Relaxed structures: V(110) on La2SiO5(100) (X1 oxyorthosilicate structure)

The metal film is strained to fit the substrate, and the learned potential PET-MAD placed it. DFT then relaxed the substrate's upper half and the film's two nearest planes, with the rest of the film rigid.

The interface (8 La, 20 O, 4 Si and 36 V atoms), relaxed in r2SCAN+rVV10:
68
Lattice="0 7.0313 0 -7.4629 0 0 0 0 26.696" pbc="T T F"
O -7.01 2.082 5.517
O -2.059 3.376 5.5
O -4.18 5.598 5.518
O -1.668 6.892 5.501
La -4.406 3.272 5.561
La -6.784 6.788 5.561
Si -0.591 3.193 6.141
Si -3.137 6.709 6.142
O -4.153 1.001 6.192
O -7.038 4.517 6.192
O -0.87 2.943 7.774
O -4.633 3.306 7.822
O -2.858 6.459 7.774
O -6.56 6.822 7.823
La -4.654 0.99 8.697
La -6.54 4.506 8.697
La -0.998 0.7 8.869
La -2.796 4.272 8.933
O -2.807 1.962 9.722
O -0.916 5.43 9.7
O -4.778 5.829 9.959
O -6.137 2.293 10.304
O -0.498 0.708 11.26
O -3.188 4.497 11.428
Si -4.413 5.606 11.559
Si -6.945 1.926 11.671
La -2.8 2.152 12.094
La -0.853 5.484 12.117
O -0.507 3.098 12.175
O -5.779 5.132 12.322
O -3.799 6.955 12.257
O -6.096 1.648 13.079
V -5.752 4.993 14.323
V -3.964 0.096 14.401
V -0.166 2.689 14.353
V -6.613 0.271 14.626
V -5.073 2.647 14.63
V -3.258 4.844 14.757
V -1.599 0.251 14.879
V -2.632 2.503 14.927
V -0.769 4.992 14.971
V -5.806 1.419 16.775
V -6.616 3.749 16.792
V -4.975 6.127 16.77
V -3.361 1.401 16.915
V -0.787 1.415 16.885
V -4.18 3.78 16.869
V -1.677 3.751 16.934
V -7.427 6.124 16.92
V -2.507 6.092 16.908
V -6.635 0.25 19.051
V -4.147 0.25 19.051
V -1.66 0.25 19.051
V -4.976 2.593 19.051
V -2.489 2.593 19.051
V -0.001 2.593 19.051
V -5.806 4.937 19.051
V -3.318 4.937 19.051
V -0.83 4.937 19.051
V -5.806 1.422 21.155
V -3.318 1.422 21.155
V -0.83 1.422 21.155
V -6.635 3.765 21.155
V -4.147 3.765 21.155
V -1.66 3.765 21.155
V -4.976 6.109 21.155
V -2.489 6.109 21.155
V -0.001 6.109 21.155

The substrate's slab alone (8 La, 20 O and 4 Si atoms), relaxed in r2SCAN+rVV10:
32
Lattice="0 7.0313 0 -7.4629 0 0 0 0 26.696" pbc="T T F"
O -7.01 2.082 5.517
O -2.059 3.376 5.5
O -4.18 5.598 5.518
O -1.668 6.892 5.501
La -4.406 3.272 5.561
La -6.784 6.788 5.561
Si -0.591 3.193 6.141
Si -3.137 6.709 6.142
O -4.153 1.001 6.192
O -7.038 4.517 6.192
O -0.87 2.943 7.774
O -4.633 3.306 7.822
O -2.858 6.459 7.774
O -6.56 6.822 7.823
La -4.654 0.99 8.697
La -6.54 4.506 8.697
La -0.937 0.771 8.994
La -2.793 4.287 8.994
O -2.84 1.939 9.84
O -0.891 5.455 9.84
O -6.592 2.285 9.889
O -4.602 5.801 9.889
O -0.429 0.739 11.489
Si -6.869 2.057 11.528
O -3.303 4.254 11.488
Si -4.325 5.573 11.528
La -3.066 1.978 12.107
O -0.446 3.179 12.135
La -0.665 5.493 12.108
O -3.286 6.694 12.135
O -5.407 1.883 12.18
O -5.787 5.398 12.178

The strained film alone (36 V atoms), relaxed in r2SCAN+rVV10:
36
Lattice="0 7.0313 0 -7.4629 0 0 0 0 26.696" pbc="T T F"
V -6.808 2.207 14.291
V -4.321 2.207 14.291
V -1.833 2.207 14.291
V -5.15 4.551 14.291
V -2.662 4.551 14.291
V -0.175 4.551 14.291
V -5.979 6.894 14.291
V -3.492 6.894 14.291
V -1.004 6.894 14.291
V -5.151 1.034 16.423
V -2.664 1.034 16.423
V -0.176 1.034 16.423
V -5.981 3.377 16.423
V -3.493 3.377 16.423
V -1.005 3.377 16.423
V -6.81 5.721 16.423
V -4.322 5.721 16.423
V -1.835 5.721 16.423
V -6.812 2.203 18.589
V -4.324 2.203 18.589
V -1.836 2.203 18.589
V -5.153 4.546 18.589
V -2.666 4.546 18.589
V -0.178 4.546 18.589
V -5.983 6.89 18.589
V -3.495 6.89 18.589
V -1.007 6.89 18.589
V -5.153 1.031 20.693
V -2.666 1.031 20.693
V -0.178 1.031 20.693
V -5.983 3.375 20.693
V -3.495 3.375 20.693
V -1.007 3.375 20.693
V -6.812 5.718 20.693
V -4.324 5.718 20.693
V -1.837 5.718 20.693
